Relaxed structures from a DFT study of SiClCH3 adsorbed on Si-terminated TiSi(210) (axes b < c < a)

They can include metastable forms and reference structures, such as a clean host or a free molecule. Learned potentials proposed many of the starting structures, and made any amorphous part.

A slab (CClH3Si33Ti32), relaxed in rev-vdW-DF2 with the first 36 atoms held:
70
Lattice="10.9641 0 0 -4.5495 8.8918 0 0 0 25" pbc="T T F"
Si -0.157 1.901 6
Si 4.657 3.206 6
Si -2.432 6.347 6
Si 2.382 7.652 6
Ti 2.087 3.151 6.142
Ti 6.984 4.295 6.142
Ti -0.188 7.597 6.142
Ti 4.709 8.741 6.142
Ti 1.447 0.019 6.636
Ti 6.344 1.162 6.636
Ti -0.828 4.465 6.636
Ti 4.069 5.608 6.636
Si 3.774 1.107 6.778
Si 8.588 2.413 6.778
Si 1.499 5.553 6.778
Si 6.313 6.859 6.778
Si 8.401 0.67 8.426
Si 2.251 1.975 8.426
Si 6.126 5.116 8.426
Si -0.024 6.421 8.426
Ti -0.319 1.92 8.568
Ti 4.578 3.064 8.568
Ti -2.594 6.366 8.568
Ti 2.303 7.51 8.568
Ti 7.73 3.234 9.062
Ti 1.663 4.377 9.062
Ti 5.455 7.68 9.062
Ti -0.612 8.823 9.062
Si 6.182 1.181 9.204
Si -0.907 4.322 9.204
Si 3.907 5.627 9.204
Si -3.182 8.768 9.204
Si -0.155 0.744 10.852
Si 3.72 3.885 10.852
Si -2.43 5.19 10.852
Si 1.445 8.331 10.852
Ti 8.236 0.689 11.032
Ti 2.182 1.816 11.027
Ti 5.952 5.135 11.041
Ti -0.103 6.269 11.045
Ti 5.315 1.999 11.524
Ti -0.745 3.143 11.501
Ti 3.04 6.458 11.498
Ti -3.016 7.59 11.509
Si 7.627 3.129 11.616
Si 1.525 4.346 11.62
Si 5.353 7.575 11.629
Si -0.758 8.795 11.672
Ti -0.204 0.614 13.347
Ti 1.34 8.281 13.344
Si 1.31 2.7 13.443
Ti 3.586 3.909 13.369
Ti -2.468 5.052 13.351
Si 6.204 3.893 13.504
Si -0.967 7.153 13.533
Si 3.917 8.346 13.515
Ti 7.941 1.903 13.749
Ti 0.673 5.266 13.771
Ti 5.592 6.324 13.773
Ti 2.958 0.817 13.948
Si 5.396 1.73 14.172
Si -0.887 3.174 14.196
Si 2.97 6.277 14.185
Si -3.217 7.587 14.173
Si 3.951 3.045 15.655
Cl 2.664 1.309 16.391
H 5.75 4.011 17.039
C 4.91 3.334 17.259
H 5.295 2.4 17.689
H 4.249 3.82 17.992

A slab (CClH3Si33Ti32), relaxed in rev-vdW-DF2 with the first 36 atoms held:
70
Lattice="10.9641 0 0 -4.5495 8.8918 0 0 0 25" pbc="T T F"
Si -0.157 1.901 6
Si 4.657 3.206 6
Si -2.432 6.347 6
Si 2.382 7.652 6
Ti 2.087 3.151 6.142
Ti 6.984 4.295 6.142
Ti -0.188 7.597 6.142
Ti 4.709 8.741 6.142
Ti 1.447 0.019 6.636
Ti 6.344 1.162 6.636
Ti -0.828 4.465 6.636
Ti 4.069 5.608 6.636
Si 3.774 1.107 6.778
Si 8.588 2.413 6.778
Si 1.499 5.553 6.778
Si 6.313 6.859 6.778
Si 8.401 0.67 8.426
Si 2.251 1.975 8.426
Si 6.126 5.116 8.426
Si -0.024 6.421 8.426
Ti -0.319 1.92 8.568
Ti 4.578 3.064 8.568
Ti -2.594 6.366 8.568
Ti 2.303 7.51 8.568
Ti 7.73 3.234 9.062
Ti 1.663 4.377 9.062
Ti 5.455 7.68 9.062
Ti -0.612 8.823 9.062
Si 6.182 1.181 9.204
Si -0.907 4.322 9.204
Si 3.907 5.627 9.204
Si -3.182 8.768 9.204
Si -0.155 0.744 10.852
Si 3.72 3.885 10.852
Si -2.43 5.19 10.852
Si 1.445 8.331 10.852
Ti 8.232 0.692 11.037
Ti 2.175 1.824 11.045
Ti 5.957 5.14 11.033
Ti -0.099 6.26 11.03
Ti 5.315 1.994 11.511
Ti -0.743 3.149 11.514
Ti 3.045 6.445 11.508
Ti -3.019 7.592 11.503
Si 7.618 3.128 11.62
Si 5.351 7.575 11.619
Si -0.753 8.79 11.618
Si 1.519 4.36 11.672
Ti -0.172 0.585 13.345
Ti 1.329 8.363 13.348
Ti 3.612 3.905 13.358
Ti -2.484 5.063 13.367
Si 1.358 2.704 13.521
Si 6.18 3.902 13.517
Si -0.951 7.165 13.455
Si 3.922 8.351 13.514
Ti 2.953 0.798 13.777
Ti 7.839 1.873 13.754
Ti 5.61 6.345 13.766
Ti 0.661 5.253 13.951
Si -0.907 3.02 14.121
Si 5.239 1.831 14.201
Si 2.998 6.271 14.171
Si -3.182 7.623 14.176
Si -1.756 4.646 15.676
Cl 0.196 5.586 16.402
H 7.847 3.188 17.137
C 8.746 3.803 17.302
H -1.407 3.169 17.686
H 8.51 4.569 18.057

A slab (CClH3Si33Ti32), relaxed in rev-vdW-DF2 with the first 36 atoms held:
70
Lattice="10.9641 0 0 -4.5495 8.8918 0 0 0 25" pbc="T T F"
Si -0.157 1.901 6
Si 4.657 3.206 6
Si -2.432 6.347 6
Si 2.382 7.652 6
Ti 2.087 3.151 6.142
Ti 6.984 4.295 6.142
Ti -0.188 7.597 6.142
Ti 4.709 8.741 6.142
Ti 1.447 0.019 6.636
Ti 6.344 1.162 6.636
Ti -0.828 4.465 6.636
Ti 4.069 5.608 6.636
Si 3.774 1.107 6.778
Si 8.588 2.413 6.778
Si 1.499 5.553 6.778
Si 6.313 6.859 6.778
Si 8.401 0.67 8.426
Si 2.251 1.975 8.426
Si 6.126 5.116 8.426
Si -0.024 6.421 8.426
Ti -0.319 1.92 8.568
Ti 4.578 3.064 8.568
Ti -2.594 6.366 8.568
Ti 2.303 7.51 8.568
Ti 7.73 3.234 9.062
Ti 1.663 4.377 9.062
Ti 5.455 7.68 9.062
Ti -0.612 8.823 9.062
Si 6.182 1.181 9.204
Si -0.907 4.322 9.204
Si 3.907 5.627 9.204
Si -3.182 8.768 9.204
Si -0.155 0.744 10.852
Si 3.72 3.885 10.852
Si -2.43 5.19 10.852
Si 1.445 8.331 10.852
Ti 8.23 0.692 11.039
Ti 2.17 1.827 11.025
Ti -0.107 6.272 11.033
Ti 5.959 5.152 11.055
Ti 5.319 1.991 11.487
Ti -0.736 3.132 11.492
Ti 3.047 6.457 11.516
Ti -3.026 7.592 11.501
Si 1.517 4.357 11.614
Si -0.761 8.792 11.618
Si 7.642 3.118 11.664
Si 5.344 7.588 11.662
Ti 3.564 3.936 13.347
Ti -0.214 0.654 13.355
Si 6.113 3.923 13.408
Ti -2.482 5.085 13.367
Ti 1.308 8.391 13.351
Si 1.314 2.732 13.495
Si -0.96 7.189 13.521
Si 3.894 8.403 13.542
Ti 2.917 0.826 13.754
Ti 0.671 5.277 13.767
Ti 5.585 6.343 13.847
Ti 7.844 1.962 13.96
Si 5.169 1.859 14.138
Si -0.892 3.187 14.152
Si 2.941 6.315 14.191
Si -3.211 7.662 14.153
Si 7.427 4.743 15.503
H 5.229 6.069 16.038
Cl 7.521 2.6 16.422
C 6.005 5.45 16.563
H 5.437 4.644 17.048
H 6.433 6.115 17.33

A slab (CClH3Si33Ti32), relaxed in rev-vdW-DF2 with the first 36 atoms held:
70
Lattice="10.9641 0 0 -4.5495 8.8918 0 0 0 25" pbc="T T F"
Si -0.157 1.901 6
Si 4.657 3.206 6
Si -2.432 6.347 6
Si 2.382 7.652 6
Ti 2.087 3.151 6.142
Ti 6.984 4.295 6.142
Ti -0.188 7.597 6.142
Ti 4.709 8.741 6.142
Ti 1.447 0.019 6.636
Ti 6.344 1.162 6.636
Ti -0.828 4.465 6.636
Ti 4.069 5.608 6.636
Si 3.774 1.107 6.778
Si 8.588 2.413 6.778
Si 1.499 5.553 6.778
Si 6.313 6.859 6.778
Si 8.401 0.67 8.426
Si 2.251 1.975 8.426
Si 6.126 5.116 8.426
Si -0.024 6.421 8.426
Ti -0.319 1.92 8.568
Ti 4.578 3.064 8.568
Ti -2.594 6.366 8.568
Ti 2.303 7.51 8.568
Ti 7.73 3.234 9.062
Ti 1.663 4.377 9.062
Ti 5.455 7.68 9.062
Ti -0.612 8.823 9.062
Si 6.182 1.181 9.204
Si -0.907 4.322 9.204
Si 3.907 5.627 9.204
Si -3.182 8.768 9.204
Si -0.155 0.744 10.852
Si 3.72 3.885 10.852
Si -2.43 5.19 10.852
Si 1.445 8.331 10.852
Ti 8.236 0.682 11.041
Ti 2.174 1.82 11.037
Ti 5.953 5.144 11.022
Ti -0.103 6.269 11.035
Ti 5.318 2.001 11.541
Ti -0.747 3.143 11.507
Ti 3.047 6.457 11.5
Ti -3.02 7.586 11.51
Si 7.636 3.123 11.602
Si 1.513 4.351 11.62
Si -0.755 8.792 11.628
Si 5.362 7.564 11.682
Ti 3.572 3.922 13.337
Ti -2.475 5.066 13.347
Ti -0.205 0.637 13.36
Si 6.199 3.902 13.393
Ti 1.32 8.36 13.357
Si 1.305 2.716 13.514
Si -0.969 7.171 13.515
Si 3.915 8.36 13.534
Ti 2.946 0.824 13.772
Ti 7.887 1.911 13.76
Ti 0.648 5.268 13.77
Ti 5.589 6.309 13.95
Si 2.916 6.308 14.149
Si -0.922 3.178 14.199
Si -3.198 7.644 14.188
Si 5.3 1.837 14.257
Si 4.219 3.771 15.66
Cl 5.616 5.42 16.372
H 3.139 2.197 17.233
C 3.806 3.064 17.359
H 4.707 2.746 17.902
H 3.288 3.828 17.959

A slab (CClH3Si33Ti32), relaxed in rev-vdW-DF2 with the first 36 atoms held:
70
Lattice="10.9641 0 0 -4.5495 8.8918 0 0 0 25" pbc="T T F"
Si -0.157 1.901 6
Si 4.657 3.206 6
Si -2.432 6.347 6
Si 2.382 7.652 6
Ti 2.087 3.151 6.142
Ti 6.984 4.295 6.142
Ti -0.188 7.597 6.142
Ti 4.709 8.741 6.142
Ti 1.447 0.019 6.636
Ti 6.344 1.162 6.636
Ti -0.828 4.465 6.636
Ti 4.069 5.608 6.636
Si 3.774 1.107 6.778
Si 8.588 2.413 6.778
Si 1.499 5.553 6.778
Si 6.313 6.859 6.778
Si 8.401 0.67 8.426
Si 2.251 1.975 8.426
Si 6.126 5.116 8.426
Si -0.024 6.421 8.426
Ti -0.319 1.92 8.568
Ti 4.578 3.064 8.568
Ti -2.594 6.366 8.568
Ti 2.303 7.51 8.568
Ti 7.73 3.234 9.062
Ti 1.663 4.377 9.062
Ti 5.455 7.68 9.062
Ti -0.612 8.823 9.062
Si 6.182 1.181 9.204
Si -0.907 4.322 9.204
Si 3.907 5.627 9.204
Si -3.182 8.768 9.204
Si -0.155 0.744 10.852
Si 3.72 3.885 10.852
Si -2.43 5.19 10.852
Si 1.445 8.331 10.852
Ti 8.227 0.698 11.022
Ti 2.171 1.823 11.035
Ti 5.962 5.128 11.041
Ti -0.1 6.266 11.037
Ti 5.322 2.011 11.5
Ti -0.745 3.14 11.51
Ti 3.044 6.446 11.541
Ti -3.022 7.588 11.508
Si 1.52 4.346 11.628
Si 5.361 7.569 11.602
Si -0.762 8.797 11.62
Si 7.636 3.118 11.681
Ti -0.2 0.621 13.348
Ti 1.298 8.368 13.337
Ti 3.595 3.914 13.357
Ti -2.48 5.083 13.36
Si 3.925 8.348 13.393
Si 1.306 2.725 13.515
Si 6.19 3.915 13.534
Si -0.97 7.162 13.514
Ti 2.922 0.822 13.77
Ti 0.671 5.27 13.772
Ti 5.612 6.358 13.76
Ti 7.864 1.864 13.949
Si 5.19 1.863 14.149
Si -0.924 3.198 14.188
Si -3.197 7.624 14.199
Si 3.024 6.284 14.257
Si 1.943 8.223 15.66
Cl 7.893 0.977 16.373
H 0.857 6.657 17.239
C 1.527 7.523 17.362
H 2.428 7.204 17.905
H 1.011 8.29 17.959
